Relaxed structures: P-3m1 BaMg2Bi2(0001) on P63/mmc MoS2(0001)

3 cells of BaMg2Bi2(0001) on 7 of MoS2(0001), with [1-100] along [5-4-10]; the film is strained by −0.2% and −0.2% in the plane and +0.2% along its normal. The learned potential PET-MAD placed the film on the substrate, for up to three pairs of terminations. DFT then relaxed up to 6 Å on each side of the interface, with the rest of the substrate held and the rest of the film rigid, and the same atoms of each slab alone.

The interface (9 Ba, 18 Bi, 18 Mg, 28 Mo and 56 S atoms), relaxed in r2SCAN+rVV10:
129
Lattice="-1.5874 8.2483 0 -6.3495 -5.4989 0 0 0 60.48" pbc="T T F"
S -6.351 -1.832 6.909
S -3.176 -1.832 6.909
S -4.763 0.918 6.909
S -1.589 0.918 6.909
S -6.351 3.667 6.909
S -3.176 3.667 6.909
S -1.589 6.417 6.909
Mo -6.352 -3.666 8.464
Mo -4.764 -0.916 8.464
Mo -1.59 -0.916 8.464
Mo -6.352 1.833 8.464
Mo -3.177 1.833 8.464
Mo -4.764 4.583 8.464
Mo -1.59 4.583 8.464
S -6.352 -1.831 10.02
S -3.177 -1.831 10.02
S -4.764 0.918 10.02
S -1.589 0.918 10.02
S -6.352 3.668 10.02
S -3.177 3.668 10.02
S -1.589 6.417 10.02
S -6.349 -3.666 13.07
S -4.762 -0.916 13.07
S -1.587 -0.916 13.07
S -6.349 1.833 13.07
S -3.175 1.833 13.07
S -4.762 4.582 13.07
S -1.587 4.582 13.07
Mo -6.349 -1.833 14.625
Mo -3.175 -1.833 14.625
Mo -4.762 0.916 14.625
Mo -1.587 0.916 14.625
Mo -6.349 3.666 14.625
Mo -3.175 3.666 14.625
Mo -1.587 6.415 14.625
S -6.349 -3.666 16.181
S -4.762 -0.916 16.181
S -1.587 -0.916 16.181
S -6.349 1.833 16.181
S -3.175 1.833 16.181
S -4.762 4.582 16.181
S -1.587 4.582 16.181
S -6.349 -1.833 19.271
S -3.175 -1.833 19.271
S -4.762 0.916 19.271
S -1.587 0.916 19.271
S -6.349 3.666 19.271
S -3.175 3.666 19.271
S -1.587 6.415 19.271
Mo -6.349 -3.666 20.827
Mo -4.762 -0.916 20.827
Mo -1.587 -0.916 20.827
Mo -6.349 1.833 20.827
Mo -3.175 1.833 20.827
Mo -4.762 4.582 20.827
Mo -1.587 4.582 20.827
S -6.349 -1.833 22.382
S -3.175 -1.833 22.382
S -4.762 0.916 22.382
S -1.587 0.916 22.382
S -6.349 3.666 22.382
S -3.175 3.666 22.382
S -1.587 6.415 22.382
S -6.342 -3.66 25.39
S -4.74 -0.908 25.436
S -1.584 -0.921 25.448
S -6.347 1.824 25.434
S -3.179 1.85 25.434
S -1.588 4.595 25.449
S -4.745 4.591 25.451
Mo -6.333 -1.839 26.963
Mo -3.176 -1.826 27.013
Mo -4.756 0.921 26.999
Mo -1.577 0.936 26.961
Mo -6.358 3.667 26.964
Mo -3.164 3.662 27.012
Mo -1.575 6.427 27.01
S -6.343 -3.66 28.501
S -4.77 -0.914 28.562
S -1.586 -0.879 28.564
S -3.157 1.827 28.56
S -6.339 1.851 28.56
S -4.779 4.567 28.565
S -1.55 4.579 28.565
Mg -6.889 -0.852 31.14
Mg -2.063 0.001 31.145
Mg -5.216 3.763 31.149
Bi -6.308 -3.613 31.924
Bi -4.721 0.972 31.889
Bi -3.131 5.552 32.028
Ba -4.197 -1.768 34.17
Ba -7.351 1.889 34.169
Ba -2.604 2.791 34.17
Bi -6.833 -0.862 36.364
Bi -2.071 0.054 36.364
Bi -5.246 3.72 36.364
Mg -6.304 -3.612 37.298
Mg -4.717 0.971 37.298
Mg -3.13 5.553 37.298
Mg -6.833 -0.862 39.317
Mg -2.071 0.054 39.317
Mg -5.246 3.72 39.317
Bi -6.304 -3.612 40.251
Bi -4.717 0.971 40.251
Bi -3.13 5.553 40.251
Ba -4.188 -1.779 42.44
Ba -7.362 1.887 42.44
Ba -2.6 2.803 42.44
Bi -6.833 -0.862 44.63
Bi -2.071 0.054 44.63
Bi -5.246 3.72 44.63
Mg -6.304 -3.612 45.564
Mg -4.717 0.971 45.564
Mg -3.13 5.553 45.564
Mg -6.833 -0.862 47.583
Mg -2.071 0.054 47.583
Mg -5.246 3.72 47.583
Bi -6.304 -3.612 48.517
Bi -4.717 0.971 48.517
Bi -3.13 5.553 48.517
Ba -4.192 -1.781 50.724
Ba -7.367 1.885 50.724
Ba -2.605 2.801 50.724
Bi -6.834 -0.862 53.027
Bi -2.072 0.055 53.027
Bi -5.247 3.721 53.027
Mg -6.306 -3.608 53.588
Mg -4.718 0.974 53.588
Mg -3.131 5.556 53.588

The strained slab of P-3m1 BaMg2Bi2(0001) alone (9 Ba, 18 Bi and 18 Mg atoms), relaxed in r2SCAN+rVV10:
45
Lattice="-1.5874 8.2483 0 -6.3495 -5.4989 0 0 0 35.84" pbc="T T F"
Mg -6.833 -0.851 6.768
Mg -2.072 0.067 6.769
Mg -5.247 3.732 6.768
Bi -6.305 -3.602 7.332
Bi -4.716 0.981 7.334
Bi -3.127 5.564 7.333
Ba -4.186 -1.77 9.642
Ba -7.36 1.898 9.644
Ba -2.6 2.815 9.642
Bi -6.831 -0.853 11.849
Bi -2.068 0.063 11.849
Bi -5.243 3.729 11.849
Mg -6.301 -3.603 12.783
Mg -4.714 0.98 12.783
Mg -3.127 5.562 12.783
Mg -6.831 -0.853 14.802
Mg -2.068 0.063 14.802
Mg -5.243 3.729 14.802
Bi -6.301 -3.603 15.736
Bi -4.714 0.98 15.736
Bi -3.127 5.562 15.736
Ba -4.185 -1.77 17.925
Ba -7.36 1.896 17.925
Ba -2.598 2.813 17.925
Bi -6.831 -0.853 20.115
Bi -2.068 0.063 20.115
Bi -5.243 3.729 20.115
Mg -6.301 -3.603 21.048
Mg -4.714 0.98 21.048
Mg -3.127 5.562 21.048
Mg -6.831 -0.853 23.067
Mg -2.068 0.063 23.067
Mg -5.243 3.729 23.067
Bi -6.301 -3.603 24.001
Bi -4.714 0.98 24.001
Bi -3.127 5.562 24.001
Ba -4.189 -1.772 26.209
Ba -7.364 1.894 26.209
Ba -2.602 2.81 26.209
Bi -6.832 -0.853 28.512
Bi -2.069 0.064 28.512
Bi -5.244 3.73 28.512
Mg -6.303 -3.599 29.073
Mg -4.715 0.983 29.073
Mg -3.128 5.566 29.073
